Relaxed surfaces of Zr3Ge2 (P4/mbm)

Miller indices refer to the conventional cell with roughly a = 7.2 Å, c = 3.7 Å. A slab's termination, or an adsorbate's site, needn't be the most stable one. Unless it was free, the lattice is the bulk crystal's, which may come from another functional.

A (001) slab (12 Ge and 18 Zr atoms), relaxed in r2SCAN with the first 16 atoms held:
30
Lattice="7.212 0 0 0 7.212 0 0 0 24.3675" pbc="T T F"
Ge 4.494 0.888 6.24
Ge 0.888 2.718 6.24
Ge 6.324 4.494 6.24
Ge 2.718 6.324 6.24
Zr 0 0 6.272
Zr 3.606 3.606 6.272
Zr 2.363 1.243 8.117
Zr 5.969 2.363 8.117
Zr 1.243 4.849 8.117
Zr 4.849 5.969 8.117
Zr 0 0 9.997
Ge 4.535 0.929 9.997
Ge 0.929 2.677 9.997
Zr 3.606 3.606 9.997
Ge 6.283 4.535 9.997
Ge 2.677 6.283 9.997
Zr 2.366 1.24 11.871
Zr 5.972 2.366 11.871
Zr 1.24 4.846 11.871
Zr 4.846 5.972 11.871
Zr 0 0 13.708
Zr 3.606 3.606 13.708
Ge 4.534 0.928 13.754
Ge 0.928 2.678 13.754
Ge 6.284 4.534 13.754
Ge 2.678 6.284 13.754
Zr 2.378 1.228 15.514
Zr 5.984 2.378 15.514
Zr 1.228 4.834 15.514
Zr 4.834 5.984 15.514

A (001) slab with H added as an adsorbate (12 Ge, 1 H and 18 Zr atoms), relaxed in r2SCAN with the first 16 atoms held:
31
Lattice="7.212 0 0 0 7.212 0 0 0 24.3675" pbc="T T F"
Ge 4.494 0.888 6.24
Ge 0.888 2.718 6.24
Ge 6.324 4.494 6.24
Ge 2.718 6.324 6.24
Zr 0 0 6.272
Zr 3.606 3.606 6.272
Zr 2.363 1.243 8.117
Zr 5.969 2.363 8.117
Zr 1.243 4.849 8.117
Zr 4.849 5.969 8.117
Zr 0 0 9.997
Ge 4.535 0.929 9.997
Ge 0.929 2.677 9.997
Zr 3.606 3.606 9.997
Ge 6.283 4.535 9.997
Ge 2.677 6.283 9.997
Zr 2.365 1.27 11.872
Zr 5.975 2.369 11.893
Zr 1.213 4.819 11.856
Zr 4.876 5.971 11.872
Ge 2.672 6.278 13.594
Zr 0 0.01 13.722
Zr 3.616 3.606 13.722
Ge 4.522 0.916 13.777
Ge 0.941 2.696 13.817
Ge 6.302 4.547 13.817
Zr 2.316 1.024 15.526
Zr 5.966 2.36 15.511
Zr 1.36 4.966 15.509
Zr 4.63 5.922 15.526
H 2.76 6.366 16.521

A (001) slab with H added as an adsorbate (12 Ge, 1 H and 18 Zr atoms), relaxed in r2SCAN with the first 16 atoms held:
31
Lattice="7.212 0 0 0 7.212 0 0 0 24.3675" pbc="T T F"
Ge 4.494 0.888 6.24
Ge 0.888 2.718 6.24
Ge 6.324 4.494 6.24
Ge 2.718 6.324 6.24
Zr 0 0 6.272
Zr 3.606 3.606 6.272
Zr 2.363 1.243 8.117
Zr 5.969 2.363 8.117
Zr 1.243 4.849 8.117
Zr 4.849 5.969 8.117
Zr 0 0 9.997
Ge 4.535 0.929 9.997
Ge 0.929 2.677 9.997
Zr 3.606 3.606 9.997
Ge 6.283 4.535 9.997
Ge 2.677 6.283 9.997
Zr 2.364 1.242 11.866
Zr 5.981 2.375 11.877
Zr 1.231 4.837 11.877
Zr 4.848 5.97 11.866
Zr 0 0 13.722
Ge 4.544 0.938 13.72
Zr 3.606 3.606 13.722
Ge 2.668 6.274 13.72
Ge 0.939 2.667 13.779
Ge 6.273 4.545 13.779
Zr 2.455 1.151 15.51
Zr 5.988 2.382 15.541
Zr 1.224 4.83 15.541
Zr 4.757 6.061 15.51
H 0 3.606 16.667

A (001) slab with H added as an adsorbate (12 Ge, 1 H and 18 Zr atoms), relaxed in r2SCAN with the first 16 atoms held:
31
Lattice="7.212 0 0 0 7.212 0 0 0 24.3675" pbc="T T F"
Ge 4.494 0.888 6.24
Ge 0.888 2.718 6.24
Ge 6.324 4.494 6.24
Ge 2.718 6.324 6.24
Zr 0 0 6.272
Zr 3.606 3.606 6.272
Zr 2.363 1.243 8.117
Zr 5.969 2.363 8.117
Zr 1.243 4.849 8.117
Zr 4.849 5.969 8.117
Zr 0 0 9.997
Ge 4.535 0.929 9.997
Ge 0.929 2.677 9.997
Zr 3.606 3.606 9.997
Ge 6.283 4.535 9.997
Ge 2.677 6.283 9.997
Zr 2.37 1.239 11.872
Zr 5.973 2.37 11.872
Zr 1.239 4.842 11.872
Zr 4.842 5.973 11.872
Zr 0 0 13.695
Ge 4.522 0.945 13.757
Ge 0.945 2.69 13.757
Zr 3.606 3.606 13.751
Ge 6.267 4.522 13.757
Ge 2.69 6.267 13.757
Zr 2.334 1.172 15.525
Zr 6.04 2.334 15.525
Zr 1.172 4.878 15.525
Zr 4.878 6.04 15.525
H 0 0 15.796
